Relaxed structures: Cu7In3 with Pt on 8 of 28 Cu sites

The cell and atoms relaxed within their starting symmetry. The learned potential PET-MAD chose the sites of any additives.

The crystal (Cu20In12Pt8), relaxed in r2SCAN:
{"group": "P-1", "cell": {"a": 6.857, "b": 9.27, "c": 10.072, "alpha": 73.21, "beta": 83.01, "gamma": 89.44}, "sites": [["Cu", "1a", 0, 0, 0], ["Cu", "1b", 0, 0, 0.5], ["Cu", "2i", 0.0296, 0.9804, 0.2513], ["Cu", "2i", 0.0687, 0.7749, 0.9132], ["Cu", "2i", 0.1389, 0.2296, 0.2909], ["Cu", "2i", 0.2317, 0.4497, 0.5654], ["Cu", "2i", 0.2407, 0.8586, 0.6653], ["Cu", "2i", 0.3303, 0.9941, 0.8412], ["Cu", "2i", 0.4273, 0.7055, 0.8713], ["Cu", "2i", 0.459, 0.6917, 0.3537], ["Cu", "2i", 0.4736, 0.4091, 0.8713], ["In", "2i", 0.0709, 0.7116, 0.4931], ["In", "2i", 0.1509, 0.2615, 0.8159], ["In", "2i", 0.2083, 0.462, 0.0609], ["In", "2i", 0.321, 0.8359, 0.1054], ["In", "2i", 0.3808, 0.0047, 0.3624], ["In", "2i", 0.4759, 0.3723, 0.3714], ["Pt", "2i", 0.1589, 0.5733, 0.7782], ["Pt", "2i", 0.1636, 0.5622, 0.2957], ["Pt", "2i", 0.2789, 0.1505, 0.5757], ["Pt", "2i", 0.3099, 0.1436, 0.0646]]}
